Relaxed surfaces of Co3N (P6322)

Miller indices refer to the conventional cell with roughly a = 4.5 Å, c = 4.3 Å. A slab's termination, or an adsorbate's site, needn't be the most stable one. Unless it was free, the lattice is the bulk crystal's, which may come from another functional.

A (0001) slab (48 Co and 16 N atoms), relaxed in r2SCAN:
64
Lattice="4.5381 0 0 0 7.8602 0 0 0 31.3762" pbc="T T F"
N 2.281 6.57 7.176
Co 2.975 5.251 8.104
Co 0.814 6.598 8.132
Co 3.066 7.809 8.107
Co 0.647 1.321 8.198
Co 3.061 2.712 8.196
Co 0.775 3.816 8.212
N 2.297 1.274 9.077
N 4.521 5.266 9.09
Co 3.813 1.298 10.224
Co 1.519 2.632 10.233
Co 3.755 3.916 10.221
Co 1.547 5.209 10.22
Co 3.783 6.592 10.233
Co 1.482 7.853 10.24
N 2.273 6.553 11.343
N 4.528 2.619 11.356
Co 0.723 1.295 12.463
Co 3.024 2.657 12.462
Co 0.787 3.91 12.457
Co 2.993 5.226 12.457
Co 0.759 6.585 12.459
Co 3.059 7.837 12.466
N 2.269 1.309 13.522
N 4.537 5.239 13.521
Co 3.814 1.292 14.581
Co 1.51 2.659 14.578
Co 3.749 3.91 14.579
Co 1.547 5.222 14.577
Co 3.781 6.59 14.577
Co 1.481 7.838 14.578
N 0 2.619 15.688
N 2.269 6.549 15.688
Co 0.722 1.292 16.799
Co 3.026 2.66 16.799
Co 0.788 3.908 16.799
Co 2.993 5.222 16.795
Co 0.758 6.589 16.798
Co 3.058 7.84 16.797
N 2.27 1.309 17.855
N 0 5.239 17.854
Co 3.813 1.296 18.919
Co 1.51 2.656 18.917
Co 3.748 3.907 18.911
Co 1.545 5.225 18.914
Co 3.783 6.587 18.915
Co 1.481 7.84 18.919
N 4.534 2.622 20.033
N 2.278 6.549 20.02
Co 3.023 2.663 21.144
Co 0.786 3.922 21.136
Co 0.75 6.564 21.143
Co 0.723 1.28 21.156
Co 2.995 5.228 21.152
Co 3.051 7.846 21.156
N 2.286 1.337 22.288
N 4.512 5.204 22.298
Co 1.455 2.669 23.245
Co 1.623 5.25 23.177
Co 3.746 6.641 23.179
Co 1.495 7.745 23.164
Co 3.831 1.32 23.273
Co 3.742 3.878 23.269
N 4.527 2.638 24.201

A (0001) slab (24 Co and 8 N atoms, net moment 2.6 μB), relaxed in r2SCAN with the first 16 atoms held:
32
Lattice="4.5381 0 0 -2.269 3.9301 0 0 0 30.2647" pbc="T T F"
N 0 2.62 11.349
Co 0.722 1.293 12.461
Co -1.51 2.658 12.461
Co 0.788 3.909 12.461
N 2.269 1.31 13.519
Co -0.722 1.293 14.577
Co 1.51 2.658 14.577
Co -0.788 3.909 14.577
N 0 2.62 15.688
Co 0.722 1.293 16.8
Co -1.51 2.658 16.8
Co 0.788 3.909 16.8
N 2.269 1.31 17.858
Co -0.722 1.293 18.916
Co 1.51 2.658 18.916
Co -0.788 3.909 18.916
N 0 2.62 7.179
Co 0.683 1.324 8.142
Co -1.464 2.676 8.142
Co 0.781 3.86 8.142
N 2.269 1.31 9.092
Co -0.728 1.29 10.231
Co 1.516 2.655 10.231
Co -0.788 3.916 10.231
N 0 2.62 20.019
Co 0.728 1.297 21.157
Co -1.51 2.651 21.157
Co 0.782 3.912 21.157
N 2.269 1.31 22.292
Co -0.665 1.308 23.195
Co 1.469 2.7 23.195
Co -0.804 3.852 23.195

A (11-21) slab (72 Co and 24 N atoms, net moment 0.2 μB), relaxed in r2SCAN:
96
Lattice="7.8602 0 0 0 9.7931 0 0 0 26.0843" pbc="T T F"
N 2.601 6.851 7.166
N 5.321 8.839 7.745
N 1.39 3.924 7.816
Co 1.044 0.231 7.943
Co 2.639 5.292 7.895
Co 4.087 0.351 7.972
Co 6.597 0.383 7.961
Co 0.085 5.185 8.007
Co 5.001 4.968 8.055
Co 3.931 7.555 8.118
Co 5.348 2.552 8.217
Co 2.661 2.681 8.238
Co 1.314 7.566 8.188
Co 7.856 2.62 8.267
Co 6.563 7.591 8.265
N 2.564 0.932 8.8
N 6.441 5.833 8.788
Co 1.315 4.151 9.841
Co 2.704 9.077 9.818
Co 3.863 4.098 9.886
Co 6.611 4.183 9.862
Co 5.202 9.023 9.856
Co 7.807 9.023 9.882
N 1.332 7.788 10.022
N 5.264 2.881 10.069
Co 1.357 1.645 10.16
Co 6.622 1.603 10.159
Co 2.684 6.507 10.161
Co 5.271 6.552 10.159
Co 3.892 1.589 10.264
Co 7.821 6.481 10.261
N 2.612 4.842 11.047
N 6.535 9.727 11.041
Co 7.854 3.147 11.832
Co 3.925 8.039 11.83
Co 2.651 3.115 11.863
Co 5.218 3.113 11.906
Co 1.287 8.009 11.884
Co 6.585 8.01 11.851
N 1.308 1.826 12.03
N 5.241 6.72 12.027
Co 2.654 0.535 12.19
Co 7.841 0.527 12.244
Co 5.216 0.559 12.194
Co 6.58 5.431 12.196
Co 1.285 5.45 12.195
Co 3.914 5.42 12.257
N 6.55 3.759 13.05
N 2.62 8.648 13.034
Co 3.911 2.086 13.841
Co 7.844 6.986 13.828
Co 1.285 2.054 13.891
Co 6.585 2.078 13.894
Co 2.65 6.975 13.888
Co 5.215 6.956 13.889
N 5.239 0.787 14.054
N 1.311 5.686 14.057
Co 2.655 4.396 14.234
Co 5.217 4.398 14.2
Co 1.288 9.293 14.178
Co 6.581 9.291 14.221
Co 7.855 4.367 14.254
Co 3.924 9.259 14.252
N 2.605 2.679 15.044
N 6.543 7.565 15.038
Co 7.822 1.025 15.82
Co 3.891 5.925 15.823
Co 2.692 1.011 15.925
Co 5.288 0.968 15.924
Co 1.341 5.854 15.926
Co 6.614 5.899 15.923
N 1.334 9.526 16.015
N 5.262 4.618 16.062
Co 1.272 3.384 16.228
Co 3.877 3.383 16.202
Co 2.681 8.223 16.222
Co 5.245 8.255 16.244
Co 7.793 8.308 16.199
Co 6.634 3.329 16.267
N 6.494 1.681 17.284
N 2.511 6.574 17.296
Co 2.633 4.815 17.819
Co 6.591 9.725 17.847
Co 3.926 9.787 17.818
Co 1.418 0.061 17.868
Co 5.244 4.84 17.896
Co 0.001 4.851 17.967
Co 1.071 7.438 18.029
Co 2.667 2.23 18.123
Co 0.156 2.262 18.112
Co 4.974 2.382 18.141
Co 4.015 7.221 18.077
Co 6.569 7.114 18.189
N 1.391 3.567 18.339
N 5.32 8.482 18.268
N 6.531 5.555 18.919

A (10-11) slab (48 Co and 16 N atoms), relaxed in r2SCAN with the first 28 atoms held:
64
Lattice="4.5381 0 0 0 11.7087 0 0 0 25.1531" pbc="T T F"
Co 3.779 2.342 10.331
Co 1.51 8.197 10.331
N 0 0.653 10.62
N 2.269 6.507 10.62
Co 3.057 4.83 10.897
Co 0.788 10.684 10.897
N 2.269 3.141 11.106
N 0 8.995 11.106
Co 1.547 1.426 11.343
Co 3.816 7.28 11.343
Co 0.759 3.99 11.824
Co 3.028 9.844 11.824
Co 3.75 0.544 12.317
Co 1.481 6.398 12.317
Co 2.991 3.073 12.836
Co 0.722 8.928 12.836
Co 3.779 5.558 13.244
Co 1.51 11.413 13.244
N 0 3.869 13.533
N 2.269 9.723 13.533
Co 0.788 2.191 13.81
Co 3.057 8.046 13.81
N 0 0.502 14.019
N 2.269 6.357 14.019
Co 1.547 4.642 14.256
Co 3.816 10.496 14.256
Co 3.028 1.352 14.737
Co 0.759 7.206 14.737
Co 0.616 2.431 7.303
Co 2.885 8.286 7.303
N 2.354 3.278 7.495
N 0.085 9.133 7.495
Co 1.478 4.882 7.601
Co 3.747 10.736 7.601
Co 2.989 1.634 7.993
Co 0.72 7.488 7.993
N 0 5.801 8.126
N 2.269 11.655 8.126
Co 3.796 4.106 8.362
Co 1.527 9.96 8.362
Co 0.778 0.719 8.922
Co 3.047 6.574 8.922
Co 1.534 3.201 9.381
Co 3.803 9.055 9.381
Co 0.685 5.731 9.933
Co 2.954 11.586 9.933
Co 3.792 3.737 15.217
Co 1.523 9.592 15.217
Co 0.78 0.42 15.687
Co 3.049 6.275 15.687
Co 1.531 2.932 16.217
Co 3.8 8.787 16.217
N 2.298 1.224 16.556
N 0.029 7.078 16.556
Co 0.813 5.394 16.803
Co 3.082 11.249 16.803
Co 3.799 2.094 17.067
N 0.073 3.733 17.063
Co 1.53 7.948 17.067
N 2.342 9.587 17.063
Co 3.015 4.605 17.441
Co 0.746 10.459 17.441
Co 1.102 1.015 17.979
Co 3.371 6.869 17.979

A (10-10) slab (36 Co and 12 N atoms), relaxed in r2SCAN with the first 16 atoms held:
48
Lattice="4.5381 0 0 0 8.6781 0 0 0 24.5003" pbc="T T F"
N 2.269 3.254 10.94
N 2.269 7.593 10.94
Co 0.722 2.196 10.957
Co 3.816 4.312 10.957
Co 0.722 6.535 10.957
Co 3.816 8.651 10.957
Co 3.057 2.196 12.271
Co 1.481 4.312 12.271
Co 3.057 6.535 12.271
Co 1.481 8.651 12.271
Co 0.759 2.196 13.522
Co 3.779 4.312 13.522
Co 0.759 6.535 13.522
Co 3.779 8.651 13.522
N 2.269 1.085 13.56
N 2.269 5.424 13.56
N 0 3.254 7.015
N 0 7.593 7.015
Co 2.992 2.205 7.228
Co 1.546 4.303 7.228
Co 2.992 6.544 7.228
Co 1.546 8.642 7.228
Co 0.771 2.172 8.287
Co 3.767 4.336 8.287
Co 0.771 6.511 8.287
Co 3.767 8.675 8.287
N 0 1.085 9.611
Co 3.05 2.204 9.609
Co 1.488 4.305 9.609
N 0 5.424 9.611
Co 3.05 6.543 9.609
Co 1.488 8.644 9.609
Co 3.001 2.206 14.86
N 0 3.254 14.887
Co 1.537 4.302 14.86
Co 3.001 6.545 14.86
N 0 7.593 14.887
Co 1.537 8.641 14.86
Co 0.792 2.235 16.289
Co 3.746 4.273 16.289
Co 0.792 6.574 16.289
Co 3.746 8.613 16.289
Co 3.048 2.19 17.279
Co 1.49 4.318 17.279
Co 3.048 6.529 17.279
Co 1.49 8.657 17.279
N 0 1.085 17.527
N 0 5.424 17.527

A (20-21) slab (36 Co and 12 N atoms, net moment 0.2 μB), relaxed in r2SCAN with the first 18 atoms held:
48
Lattice="4.5381 0 0 2.269 9.5266 0 0 0 24.4361" pbc="T T F"
Co 1.547 2.84 10.266
Co 0.788 0.371 10.59
Co 3.779 7.356 10.812
Co 2.991 4.865 11.183
N 2.269 8.353 11.306
Co 3.75 2.298 11.463
N 4.538 5.836 11.604
Co 5.297 9.381 11.729
Co 6.085 6.793 12.056
Co 5.326 4.323 12.38
Co 1.51 1.782 12.602
Co 2.991 8.818 12.973
N 4.538 2.779 13.096
Co 3.75 6.251 13.253
N 2.269 0.262 13.394
Co 3.028 3.807 13.519
Co 3.816 1.219 13.846
Co 5.326 8.276 14.17
Co 3.065 2.081 7.248
Co 5.923 8.933 7.478
N 2.179 0.477 7.557
Co 5.196 6.467 7.836
N 2.338 7.416 7.794
Co 1.379 3.914 7.914
Co 0.773 1.46 8.183
Co 3.759 8.437 8.411
Co 3 5.982 8.734
Co 3.804 3.42 9.036
Co 2.929 0.914 9.428
N 2.315 4.415 9.464
Co 6.047 7.868 9.648
N 4.517 1.885 9.809
Co 5.335 5.435 9.984
Co 1.55 5.733 14.416
Co 0.767 3.216 14.723
N 4.522 6.741 14.901
Co 1.495 0.682 15.008
N 2.312 4.194 15.279
Co 2.983 7.739 15.33
Co 3.802 5.183 15.557
Co 3.079 2.68 16.056
Co 3.753 0.18 16.254
Co 5.333 7.283 16.482
Co 1.19 4.579 16.708
N 2.373 1.218 16.9
Co 0.753 2.165 16.888
N 2.246 8.171 17.027
Co 3.72 9.16 17.159
